Relaxed structures from a DFT study of a vacancy of S beside a vacancy of S across the layer in free-standing monolayer 1T-SnS2

They can include metastable forms and reference structures, such as a clean host or a free molecule. Learned potentials proposed many of the starting structures, and made any amorphous part.

A slab (S70Sn36, charge -1, net moment 1 μB), relaxed in HSE06:
106
Lattice="21.9573 0 0 -10.9787 19.0156 0 0 0 19" pbc="T T F"
S 18.083 4.351 7.771
S 20.124 1.08 7.924
S -0.017 4.211 7.936
S 9.198 1.061 8.036
S 12.815 1.061 8.017
S 16.451 1.06 7.962
S 5.654 1.168 7.995
S 10.955 4.237 8.047
S 14.57 4.245 7.985
S -1.84 7.406 7.966
S 1.856 7.356 8.028
S 12.774 7.414 8.039
S 16.417 7.444 7.986
S -3.659 10.554 8.018
S 0.015 10.552 8.009
S 3.66 10.552 8.03
S 7.313 10.566 8.04
S 14.617 10.577 8.046
S -5.469 13.688 8.035
S -1.813 13.716 8.014
S 1.846 13.723 8.017
S 5.499 13.737 8.028
S -7.332 16.706 7.993
S -3.636 16.889 7.996
S 0.023 16.897 8.014
S 3.676 16.895 8.007
S 7.364 16.897 8.022
S 7.299 4.237 8.104
S 5.463 7.365 8.064
S 9.133 7.401 8.061
S 10.965 10.573 8.06
S 12.788 13.744 8.101
S 9.162 13.769 8.06
S 3.591 4.112 8.182
S 11.043 17.017 8.176
Sn 19.922 3.286 8.963
Sn 3.56 0.057 9.341
Sn 14.647 0.002 9.442
Sn 18.347 0.036 9.392
Sn 16.411 3.176 9.384
Sn -0.008 6.277 9.401
Sn 18.263 6.384 9.386
Sn -1.827 9.499 9.444
Sn -5.5 15.856 9.45
Sn 7.306 0.004 9.45
Sn 9.145 3.162 9.51
Sn 12.788 3.17 9.475
Sn 3.65 6.285 9.539
Sn 7.31 6.332 9.527
Sn 10.96 6.343 9.508
Sn 14.609 6.355 9.454
Sn -5.501 9.525 9.475
Sn 1.824 9.478 9.471
Sn 5.48 9.494 9.486
Sn 9.139 9.513 9.5
Sn 12.795 9.522 9.507
Sn -7.315 12.684 9.508
Sn -3.657 12.675 9.475
Sn 0.006 12.671 9.464
Sn 3.665 12.673 9.475
Sn 7.326 12.692 9.484
Sn 10.979 12.688 9.524
Sn -1.831 15.847 9.451
Sn 1.838 15.843 9.463
Sn 5.512 15.865 9.468
Sn 9.19 15.881 9.533
Sn 0.003 19.014 9.475
Sn 5.507 3.12 9.608
Sn -9.098 15.856 9.604
Sn 1.917 3.038 9.814
Sn -10.82 19.007 9.806
S 18.378 2.213 10.734
S -1.879 5.162 10.738
S 16.472 5.278 10.842
S -5.546 17.991 10.824
S 11.014 2.111 10.944
S 14.664 2.127 10.894
S 12.818 5.286 10.929
S -3.66 8.422 10.896
S -0.029 8.407 10.881
S 3.642 8.446 10.94
S 14.639 8.441 10.929
S -5.471 11.591 10.943
S -1.823 11.604 10.91
S 1.826 11.607 10.915
S 5.485 11.624 10.927
S 9.131 11.618 10.949
S -3.648 14.795 10.907
S 0.009 14.785 10.907
S 3.67 14.8 10.913
S 7.315 14.808 10.936
S -1.828 17.947 10.907
S 1.848 17.962 10.908
S 5.515 18.006 10.875
S 7.407 2.087 10.988
S 1.752 5.322 10.994
S 5.506 5.313 10.994
S 9.167 5.286 10.971
S 7.312 8.469 10.951
S 10.972 8.455 10.956
S 12.814 11.603 10.969
S -7.254 14.726 10.985
S 10.96 14.76 10.99
S 9.076 18.006 10.986
S 3.861 2.2 11.229
S -9.126 17.74 11.223

A slab (S70Sn36, charge -1, net moment 1 μB), relaxed in HSE06:
106
Lattice="21.9573 0 0 -10.9787 19.0156 0 0 0 19" pbc="T T F"
S 19.973 1.162 7.547
S 18.053 4.414 7.658
S 16.364 1.091 7.812
S 7.341 16.856 7.817
S 0.011 4.251 7.91
S 14.52 4.254 7.93
S -1.852 7.45 7.939
S 11.102 16.736 7.871
S 3.648 16.894 7.937
S 12.758 1.074 8.001
S 12.727 7.422 8.043
S 16.404 7.48 7.958
S -3.676 10.581 8.024
S 0.024 10.567 8.015
S 1.831 13.731 8.015
S 5.513 13.709 7.976
S 9.163 13.699 7.989
S 10.888 4.22 8.098
S 1.877 7.348 8.084
S 9.097 7.367 8.128
S 3.673 10.518 8.053
S 7.303 10.522 8.068
S 10.963 10.552 8.072
S 14.613 10.596 8.068
S -5.485 13.763 8.121
S -1.808 13.753 8.068
S 12.872 13.754 8.107
S -0.01 16.89 8.067
S 9.075 1.05 8.176
S 5.436 7.309 8.183
S -3.66 16.923 8.224
S 7.214 4.143 8.276
S -7.229 17.009 8.323
S 5.376 0.982 8.465
S 3.539 4.043 8.453
Sn 19.903 3.319 8.794
Sn 0.147 0.058 8.956
Sn 18.332 0.041 9.128
Sn 16.402 3.193 9.264
Sn 18.249 6.408 9.339
Sn 9.195 15.888 9.326
Sn 14.652 0.008 9.365
Sn -0.04 6.316 9.416
Sn 14.596 6.36 9.429
Sn -1.832 9.515 9.438
Sn 5.524 15.869 9.353
Sn 12.781 3.175 9.467
Sn 10.946 6.341 9.544
Sn 1.822 9.488 9.499
Sn 5.476 9.495 9.547
Sn 9.131 9.509 9.538
Sn 12.785 9.518 9.519
Sn 16.444 9.527 9.481
Sn -3.635 12.659 9.52
Sn 0.024 12.667 9.482
Sn 3.677 12.676 9.465
Sn 7.331 12.69 9.458
Sn 10.985 12.698 9.505
Sn 1.863 15.843 9.457
Sn 0.028 19.008 9.531
Sn 9.135 3.16 9.634
Sn 7.285 6.316 9.649
Sn -7.317 12.671 9.565
Sn -1.787 15.825 9.571
Sn -9.11 15.869 9.58
Sn 3.613 6.297 9.679
Sn -5.441 15.778 9.662
Sn -3.594 18.992 9.734
Sn 5.456 3.128 9.871
Sn 1.688 3.11 10.042
Sn -7.098 18.869 10.204
S 18.422 2.201 10.533
S 9.276 18.14 10.547
S -1.924 5.161 10.671
S 5.586 18.026 10.726
S 14.702 2.126 10.822
S 16.48 5.255 10.777
S 7.365 14.88 10.82
S 12.81 5.274 10.932
S -3.674 8.426 10.88
S -0.053 8.444 10.895
S 14.628 8.448 10.932
S -1.794 11.585 10.935
S 1.834 11.616 10.932
S 5.512 11.657 10.938
S 3.722 14.836 10.874
S 10.94 14.851 10.92
S 1.93 17.958 10.902
S 11.039 2.115 10.996
S 3.637 8.49 11.014
S 7.305 8.49 11.027
S 10.967 8.459 10.986
S -5.484 11.588 10.978
S 12.794 11.613 10.988
S 9.127 11.65 10.951
S -3.584 14.724 11.044
S 0.07 14.768 10.956
S 9.171 5.282 11.064
S 1.709 5.444 11.129
S -7.307 14.741 11.061
S -9.171 17.926 11.083
S -1.722 17.912 11.069
S 7.417 2.083 11.187
S 5.46 5.316 11.187
S -5.242 17.77 11.338
S 3.82 2.022 11.453

A slab (S70Sn36, charge -2), relaxed in HSE06:
106
Lattice="21.9573 0 0 -10.9787 19.0156 0 0 0 19" pbc="T T F"
S -0.07 4.302 7.698
S 18.061 4.354 7.657
S 20.061 1.065 7.76
S -1.852 7.439 7.846
S 16.429 1.047 7.864
S 12.796 1.06 7.945
S 14.567 4.24 7.908
S 1.883 7.386 7.899
S 16.415 7.448 7.904
S -3.673 10.574 7.943
S 0.009 10.576 7.899
S 3.667 10.566 7.921
S 1.831 13.734 7.921
S 5.496 13.734 7.932
S 3.659 16.888 7.91
S 7.364 16.869 7.938
S 9.172 1.058 8.008
S 10.958 4.233 7.997
S 5.491 7.378 7.988
S 9.147 7.398 8.006
S 12.78 7.412 7.981
S 7.329 10.566 7.96
S 10.976 10.571 8.015
S 14.618 10.581 8.002
S -5.482 13.71 8.016
S -1.834 13.736 7.951
S 9.17 13.756 8.015
S -3.672 16.905 8.001
S -0.004 16.902 7.951
S 5.608 1.16 8.05
S 3.663 4.149 8.147
S 7.309 4.23 8.081
S 12.793 13.749 8.105
S -7.358 16.734 8.067
S 11.047 16.982 8.226
Sn 19.956 3.272 8.773
Sn 0.009 6.271 9.238
Sn 14.645 -0.001 9.348
Sn 18.363 0.029 9.284
Sn 16.433 3.161 9.286
Sn -3.673 6.369 9.274
Sn -1.826 9.501 9.339
Sn 1.824 9.481 9.35
Sn 10.973 0.001 9.419
Sn 12.8 3.167 9.409
Sn 14.627 6.344 9.382
Sn -5.491 9.514 9.409
Sn 5.485 9.503 9.393
Sn 9.146 9.51 9.44
Sn -3.664 12.679 9.422
Sn 0 12.675 9.37
Sn 3.661 12.676 9.369
Sn 7.322 12.685 9.405
Sn 1.83 15.847 9.373
Sn -1.846 15.855 9.409
Sn 5.51 15.865 9.371
Sn 7.285 0.018 9.466
Sn 9.152 3.164 9.475
Sn 3.665 6.304 9.457
Sn 7.318 6.337 9.478
Sn 10.971 6.339 9.456
Sn 12.804 9.513 9.46
Sn -7.313 12.675 9.487
Sn 10.98 12.679 9.5
Sn -5.522 15.863 9.476
Sn 9.18 15.861 9.505
Sn 3.52 0.077 9.556
Sn 5.508 3.139 9.622
Sn -9.112 15.845 9.661
Sn 1.926 3.063 9.795
Sn -10.848 18.986 9.932
S 18.401 2.211 10.608
S -1.85 5.137 10.586
S 16.495 5.269 10.748
S -0.029 8.41 10.748
S 14.68 2.125 10.809
S -3.645 8.401 10.803
S 3.649 8.482 10.837
S -1.817 11.599 10.825
S 1.824 11.608 10.807
S 5.474 11.624 10.834
S 0.013 14.78 10.831
S 3.661 14.796 10.815
S 1.849 17.958 10.828
S 5.497 18.003 10.772
S 11.037 2.112 10.891
S 9.187 5.298 10.928
S 12.837 5.281 10.866
S 1.763 5.437 10.896
S 10.981 8.448 10.903
S 14.654 8.424 10.867
S 7.318 8.484 10.883
S -5.456 11.563 10.896
S 9.117 11.599 10.894
S 12.816 11.573 10.94
S -3.638 14.78 10.881
S 7.277 14.773 10.863
S -1.814 17.947 10.877
S -5.507 17.973 10.901
S 7.444 2.108 10.983
S 5.525 5.366 10.96
S -7.243 14.675 11.002
S 10.926 14.71 10.996
S 8.951 17.921 10.968
S 3.921 2.268 11.288
S -9.121 17.64 11.343

A slab (S70Sn36, charge +2), relaxed in rev-vdW-DF2:
106
Lattice="22.0974 0 0 -11.0487 19.1369 0 0 0 19" pbc="T T F"
S 18.2 4.375 7.711
S 16.565 1.072 7.922
S 20.304 1.106 7.891
S -0.014 4.188 7.891
S 14.637 4.276 7.923
S -1.855 7.443 7.923
S 16.504 7.511 7.924
S 12.875 1.06 7.999
S 10.992 4.247 8.007
S 1.842 7.378 7.993
S 5.487 7.379 8.017
S 9.169 7.437 8.004
S 12.836 7.473 7.972
S -3.689 10.645 8
S 0.017 10.612 8.006
S 3.685 10.605 8.021
S 7.356 10.636 8.011
S 11.034 10.666 8.004
S 14.707 10.682 8.008
S 1.863 13.807 8.032
S 5.547 13.831 8.021
S 9.242 13.884 8.018
S 3.708 17.004 8.006
S 7.421 17.041 7.993
S 9.187 1.039 8.076
S 3.614 4.078 8.053
S 7.317 4.198 8.054
S -5.514 13.849 8.077
S -1.823 13.817 8.056
S 12.912 13.889 8.055
S -3.673 17.003 8.149
S 0.011 16.995 8.056
S 11.164 17.156 8.053
S 5.455 0.96 8.233
S -7.312 17.121 8.234
Sn 19.99 3.342 9.01
Sn 18.406 0.036 9.42
Sn 16.473 3.218 9.359
Sn -0.036 6.366 9.42
Sn 14.676 6.41 9.424
Sn 18.339 6.45 9.36
Sn 14.735 0.002 9.462
Sn 0.054 0.093 9.499
Sn 1.787 3.094 9.499
Sn 9.203 3.186 9.537
Sn 12.851 3.201 9.47
Sn 3.653 6.327 9.499
Sn 7.347 6.366 9.5
Sn 11.017 6.39 9.48
Sn 1.84 9.545 9.499
Sn -1.842 9.562 9.463
Sn 5.514 9.551 9.499
Sn 9.191 9.577 9.485
Sn 12.864 9.589 9.481
Sn 16.543 9.595 9.471
Sn -3.654 12.73 9.531
Sn 0.026 12.736 9.52
Sn 3.698 12.748 9.514
Sn -7.366 12.762 9.539
Sn 7.375 12.774 9.499
Sn 11.05 12.779 9.501
Sn 1.872 15.934 9.52
Sn 5.543 15.959 9.499
Sn 9.236 15.997 9.499
Sn 0.038 19.124 9.53
Sn 5.532 3.152 9.579
Sn -5.449 15.875 9.641
Sn -1.787 15.915 9.577
Sn -9.172 15.958 9.58
Sn -3.583 19.107 9.64
Sn -7.1 18.983 9.989
S 18.483 2.227 10.766
S -1.896 5.204 10.766
S 14.751 2.149 10.924
S 1.725 5.169 10.946
S 12.878 5.33 10.944
S 16.562 5.321 10.851
S -0.022 8.435 10.946
S -3.694 8.475 10.925
S 14.712 8.507 10.945
S 5.572 18.126 10.945
S 9.275 18.246 10.946
S 11.063 2.128 11.001
S 5.469 5.284 11.006
S 9.181 5.321 10.994
S 3.647 8.441 10.982
S 7.342 8.494 10.978
S 11.026 8.517 10.968
S -1.817 11.642 10.994
S -5.52 11.68 11.002
S 1.856 11.659 10.996
S 5.533 11.688 10.988
S 9.204 11.719 10.979
S 12.872 11.713 10.995
S 0.054 14.852 11.029
S 3.721 14.888 10.996
S 7.403 14.946 10.982
S 11.047 14.947 11.006
S 1.898 18.078 10.993
S 3.634 2.082 11.108
S 7.373 2.115 11.077
S -3.615 14.815 11.078
S -7.354 14.882 11.078
S -1.748 18.049 11.077
S -9.195 18.137 11.108
S -5.311 17.95 11.289

A slab (S70Sn36, charge +1, net moment 1 μB), relaxed in rev-vdW-DF2:
106
Lattice="22.0974 0 0 -11.0487 19.1369 0 0 0 19" pbc="T T F"
S 18.175 4.391 7.665
S 20.222 1.091 7.793
S -0.041 4.271 7.792
S 16.529 1.069 7.878
S 14.628 4.281 7.916
S -1.869 7.478 7.878
S 16.498 7.518 7.917
S 12.855 1.066 7.989
S 10.99 4.251 8.029
S 1.868 7.409 7.951
S 5.512 7.393 8.033
S 9.174 7.435 8.036
S 12.834 7.475 7.992
S 0.014 10.631 7.97
S 3.695 10.616 7.997
S 7.367 10.631 8.02
S -3.702 10.662 7.989
S 11.038 10.665 8.036
S 14.704 10.684 8.03
S -1.835 13.829 8.045
S 1.856 13.814 8.004
S 5.546 13.82 7.998
S 9.243 13.857 8.033
S -0.003 17.002 8.044
S 3.691 17 7.971
S 7.409 17.006 7.952
S 9.174 1.043 8.098
S 3.688 4.131 8.084
S 7.321 4.197 8.108
S -5.523 13.861 8.098
S 12.917 13.889 8.108
S 11.157 17.065 8.083
S -3.685 17.013 8.172
S 5.439 0.961 8.306
S -7.32 17.137 8.306
Sn 20.01 3.333 8.895
Sn 18.411 0.035 9.342
Sn 16.488 3.212 9.326
Sn -0.031 6.366 9.342
Sn 18.353 6.442 9.327
Sn 14.733 0.003 9.429
Sn 14.686 6.406 9.426
Sn -1.843 9.567 9.429
Sn 0.04 0.068 9.5
Sn 1.801 3.122 9.502
Sn 12.859 3.2 9.472
Sn 3.66 6.34 9.499
Sn 7.348 6.366 9.541
Sn 11.022 6.389 9.507
Sn 1.839 9.547 9.457
Sn 5.517 9.556 9.498
Sn 9.194 9.577 9.512
Sn 12.868 9.587 9.508
Sn 16.549 9.591 9.472
Sn -3.659 12.737 9.527
Sn 0.022 12.741 9.491
Sn 3.696 12.751 9.485
Sn 7.373 12.771 9.499
Sn 11.051 12.78 9.541
Sn 1.868 15.938 9.491
Sn 5.542 15.961 9.457
Sn 9.23 15.987 9.5
Sn 0.031 19.128 9.527
Sn 9.206 3.188 9.57
Sn -7.364 12.761 9.571
Sn -1.796 15.922 9.573
Sn 5.528 3.156 9.658
Sn -5.463 15.886 9.673
Sn -9.176 15.962 9.658
Sn -3.598 19.116 9.673
Sn -7.119 18.995 10.105
S 18.5 2.23 10.694
S -1.887 5.191 10.695
S 16.575 5.315 10.828
S 14.765 2.148 10.901
S 1.734 5.263 10.917
S -0.026 8.44 10.891
S -3.684 8.467 10.902
S 5.569 18.13 10.891
S 9.201 18.195 10.917
S 11.084 2.125 11.01
S 5.482 5.323 11.048
S 9.199 5.328 11.028
S 12.893 5.326 10.954
S 3.647 8.471 10.965
S 7.345 8.509 11
S 11.034 8.514 10.994
S 14.724 8.499 10.954
S -1.814 11.643 10.969
S -5.505 11.666 11.01
S 1.852 11.663 10.961
S 5.523 11.696 10.977
S 9.195 11.712 11
S 12.875 11.697 11.028
S 0.056 14.853 11.006
S 3.717 14.892 10.961
S 7.378 14.934 10.965
S 11.022 14.919 11.048
S 1.9 18.076 10.969
S 7.411 2.122 11.121
S -7.339 14.849 11.121
S -3.607 14.81 11.083
S -1.738 18.046 11.082
S 3.718 2.1 11.208
S -9.167 18.058 11.208
S -5.285 17.936 11.335

A slab (S70Sn36), relaxed in rev-vdW-DF2:
106
Lattice="22.0974 0 0 -11.0487 19.1369 0 0 0 19" pbc="T T F"
S 20.094 1.162 7.532
S 18.178 4.439 7.64
S 16.479 1.089 7.789
S 11.173 16.843 7.83
S 7.384 16.972 7.789
S 0.027 4.279 7.905
S 14.614 4.291 7.905
S -1.845 7.487 7.918
S 16.501 7.52 7.931
S 5.534 13.792 7.949
S 3.672 17.002 7.912
S 12.827 1.073 7.977
S 12.822 7.461 8.013
S 0.027 10.633 7.99
S 3.691 10.598 8.028
S 7.349 10.588 8.035
S 11.032 10.628 8.035
S -3.698 10.658 7.995
S 14.708 10.66 8.033
S -1.83 13.835 8.039
S 1.853 13.813 7.99
S 9.228 13.783 7.954
S -0.011 17.013 8.04
S 9.143 1.049 8.143
S 10.96 4.247 8.068
S 1.882 7.395 8.058
S 9.144 7.408 8.097
S -5.509 13.849 8.083
S 12.942 13.837 8.062
S 7.257 4.184 8.238
S 5.476 7.35 8.152
S -3.682 17.032 8.185
S -7.28 17.135 8.281
S 5.395 0.989 8.422
S 3.548 4.062 8.423
Sn 20.038 3.335 8.813
Sn 0.155 0.066 8.947
Sn 18.451 0.037 9.143
Sn 16.511 3.213 9.272
Sn 18.368 6.444 9.345
Sn 9.256 15.992 9.324
Sn 14.747 0.008 9.374
Sn -0.034 6.357 9.436
Sn 14.691 6.4 9.432
Sn -1.842 9.573 9.445
Sn 5.56 15.969 9.358
Sn 12.864 3.196 9.472
Sn 11.015 6.381 9.545
Sn 1.836 9.548 9.508
Sn 5.511 9.555 9.55
Sn 9.189 9.57 9.537
Sn 12.867 9.58 9.518
Sn 16.55 9.586 9.483
Sn -3.66 12.74 9.518
Sn 0.023 12.747 9.487
Sn 3.701 12.756 9.472
Sn 7.379 12.772 9.459
Sn 11.054 12.778 9.496
Sn 1.875 15.945 9.463
Sn 0.026 19.131 9.535
Sn 9.192 3.181 9.633
Sn 7.33 6.358 9.649
Sn 14.732 12.753 9.556
Sn -1.801 15.926 9.572
Sn -9.173 15.969 9.564
Sn 3.634 6.335 9.68
Sn -5.478 15.883 9.655
Sn -3.621 19.114 9.731
Sn 5.488 3.153 9.859
Sn 1.687 3.123 10.053
Sn -7.149 18.992 10.187
S 18.545 2.201 10.578
S 9.343 18.266 10.578
S -1.928 5.192 10.718
S 16.573 5.295 10.816
S 5.634 18.144 10.767
S 14.798 2.141 10.863
S -3.698 8.477 10.918
S -0.053 8.489 10.939
S 3.746 14.918 10.912
S 11.009 14.932 10.944
S 7.415 14.977 10.855
S 1.93 18.08 10.94
S 11.112 2.116 11.03
S 12.903 5.314 10.966
S 11.039 8.514 11.018
S 14.721 8.492 10.964
S -5.509 11.669 11.006
S -1.819 11.666 10.97
S 1.857 11.697 10.971
S 5.541 11.738 10.974
S 9.2 11.729 10.98
S 12.865 11.695 11.014
S 0.067 14.865 10.993
S 9.219 5.324 11.096
S 3.661 8.542 11.052
S 7.356 8.534 11.06
S -7.362 14.84 11.081
S -3.612 14.806 11.071
S -9.235 18.047 11.094
S -1.726 18.035 11.1
S 7.458 2.1 11.214
S 5.505 5.354 11.215
S 1.716 5.483 11.171
S -5.288 17.887 11.36
S 3.844 2.027 11.468

A slab (S70Sn36, charge -1, net moment 1 μB), relaxed in rev-vdW-DF2:
106
Lattice="22.0974 0 0 -11.0487 19.1369 0 0 0 19" pbc="T T F"
S 20.109 1.162 7.52
S 18.182 4.436 7.637
S 16.474 1.092 7.783
S 11.172 16.844 7.827
S 7.387 16.962 7.784
S 0.035 4.274 7.89
S 14.618 4.278 7.9
S -1.854 7.492 7.916
S 16.514 7.524 7.928
S 5.544 13.794 7.942
S 9.219 13.788 7.948
S 3.67 17 7.906
S 12.839 1.078 7.97
S 12.813 7.467 8.008
S -3.697 10.646 7.994
S 0.025 10.632 7.99
S 3.694 10.586 8.024
S 7.348 10.587 8.031
S 11.034 10.618 8.03
S 14.709 10.661 8.031
S -1.82 13.839 8.037
S 1.842 13.817 7.986
S -0.011 16.998 8.035
S 9.13 1.055 8.141
S 10.959 4.246 8.064
S 1.891 7.395 8.058
S 5.468 7.354 8.15
S 9.155 7.412 8.091
S 12.952 13.843 8.061
S -5.52 13.856 8.083
S 7.259 4.173 8.237
S -3.685 17.033 8.187
S -7.282 17.128 8.281
S 5.406 0.996 8.423
S 3.552 4.064 8.417
Sn 20.046 3.331 8.806
Sn 0.158 0.065 8.948
Sn 18.453 0.036 9.137
Sn 16.513 3.21 9.269
Sn 18.37 6.442 9.345
Sn 9.256 15.991 9.322
Sn 14.747 0.006 9.37
Sn -0.033 6.355 9.431
Sn 14.692 6.398 9.43
Sn -1.842 9.573 9.447
Sn 5.559 15.968 9.354
Sn 12.865 3.194 9.468
Sn 11.017 6.38 9.542
Sn 1.836 9.547 9.509
Sn 5.511 9.554 9.547
Sn 9.19 9.569 9.533
Sn 12.868 9.579 9.515
Sn 16.551 9.586 9.483
Sn -3.66 12.741 9.521
Sn 0.023 12.747 9.488
Sn 3.7 12.756 9.47
Sn 7.379 12.77 9.455
Sn 11.055 12.778 9.494
Sn 1.874 15.944 9.46
Sn 0.026 19.129 9.532
Sn 9.192 3.18 9.632
Sn 7.332 6.357 9.648
Sn -7.365 12.754 9.557
Sn -1.802 15.927 9.573
Sn -9.174 15.971 9.568
Sn 3.636 6.333 9.682
Sn -5.48 15.885 9.658
Sn -3.623 19.115 9.733
Sn 5.488 3.152 9.864
Sn 1.69 3.119 10.038
Sn -7.159 18.998 10.193
S 18.546 2.206 10.576
S 9.349 18.261 10.578
S -1.929 5.183 10.715
S 16.587 5.286 10.816
S 5.624 18.137 10.766
S 14.8 2.139 10.86
S -3.696 8.474 10.92
S -0.052 8.496 10.942
S 3.745 14.93 10.911
S 11.006 14.943 10.945
S 7.415 14.976 10.852
S 1.941 18.073 10.939
S 11.11 2.127 11.03
S 12.894 5.308 10.966
S 11.04 8.513 11.015
S 14.721 8.501 10.966
S -5.52 11.664 11.01
S -1.809 11.66 10.974
S 1.847 11.691 10.973
S 5.549 11.731 10.973
S 9.189 11.724 10.979
S 12.874 11.689 11.014
S 0.069 14.864 10.993
S 9.231 5.317 11.096
S 3.663 8.54 11.053
S 7.355 8.544 11.059
S -7.362 14.84 11.085
S -3.613 14.819 11.076
S -9.251 18.042 11.105
S -1.737 18.029 11.104
S 7.46 2.101 11.218
S 5.496 5.351 11.221
S 1.721 5.47 11.17
S -5.288 17.888 11.361
S 3.837 2.041 11.48

A slab (S70Sn36, charge -2), relaxed in rev-vdW-DF2:
106
Lattice="22.0974 0 0 -11.0487 19.1369 0 0 0 19" pbc="T T F"
S 18.195 4.387 7.645
S 20.174 1.082 7.699
S 16.531 1.054 7.833
S -0.023 4.292 7.764
S 12.876 1.069 7.928
S 14.658 4.267 7.883
S 1.895 7.419 7.931
S -1.844 7.476 7.854
S 16.528 7.498 7.887
S -3.691 10.638 7.931
S 0.017 10.636 7.906
S 3.686 10.621 7.93
S 7.368 10.621 7.95
S -1.837 13.825 7.944
S 1.844 13.817 7.919
S 5.529 13.814 7.917
S -0.002 17.007 7.944
S 3.681 16.994 7.893
S 7.401 16.968 7.888
S 9.217 1.058 8.005
S 5.644 1.171 8.048
S 11.018 4.257 7.981
S 5.503 7.406 8.003
S 9.196 7.44 7.995
S 12.857 7.459 7.957
S 11.043 10.633 7.985
S 14.716 10.651 7.975
S -5.512 13.816 7.995
S 9.22 13.839 7.97
S -7.39 16.868 8.028
S -3.69 17.019 7.992
S 7.33 4.247 8.082
S 12.884 13.844 8.053
S 11.115 17.055 8.102
S 3.633 4.148 8.192
Sn 20.083 3.287 8.81
Sn 18.468 0.022 9.266
Sn 16.538 3.187 9.291
Sn 0.005 6.318 9.314
Sn -3.697 6.413 9.303
Sn 11.044 0 9.444
Sn 14.738 -0.001 9.364
Sn 12.88 3.187 9.423
Sn 14.718 6.387 9.39
Sn 1.837 9.541 9.403
Sn -5.528 9.58 9.424
Sn -1.838 9.564 9.375
Sn 5.519 9.558 9.433
Sn -3.686 12.764 9.441
Sn 0.002 12.756 9.405
Sn 3.687 12.755 9.402
Sn 7.372 12.765 9.418
Sn 1.845 15.947 9.4
Sn -1.855 15.955 9.438
Sn 5.546 15.963 9.378
Sn 7.336 0.016 9.501
Sn 9.205 3.182 9.503
Sn 3.68 6.336 9.523
Sn 7.36 6.37 9.515
Sn 11.037 6.379 9.471
Sn 9.204 9.569 9.456
Sn 12.884 9.578 9.465
Sn -7.361 12.764 9.489
Sn 11.053 12.766 9.489
Sn -5.553 15.968 9.489
Sn 9.243 15.968 9.468
Sn 3.563 0.072 9.597
Sn -9.172 15.958 9.619
Sn 0.122 -0.002 9.738
Sn 5.533 3.152 9.663
Sn 1.892 3.093 9.892
S 18.533 2.215 10.645
S -1.874 5.171 10.667
S 16.597 5.298 10.796
S -0.033 8.473 10.839
S 5.55 18.118 10.812
S 11.111 2.127 10.947
S 14.784 2.142 10.854
S 12.919 5.315 10.91
S -3.677 8.459 10.862
S 3.675 8.533 10.924
S 7.37 8.539 10.947
S 11.053 8.505 10.948
S 14.744 8.483 10.91
S -5.499 11.646 10.942
S -1.833 11.677 10.889
S 1.838 11.685 10.882
S 5.519 11.704 10.898
S 9.183 11.681 10.934
S -3.664 14.877 10.938
S 0.017 14.876 10.896
S 3.696 14.897 10.873
S 7.348 14.889 10.894
S -1.822 18.058 10.943
S 1.868 18.075 10.885
S 9.067 18.078 10.936
S 9.25 5.327 10.988
S 5.553 5.378 11.044
S 1.767 5.479 11.017
S 12.897 11.657 10.973
S -7.311 14.793 11.028
S 11.007 14.836 11.002
S -5.54 18.078 10.967
S 7.486 2.119 11.051
S -9.208 17.81 11.297
S 3.94 2.231 11.355
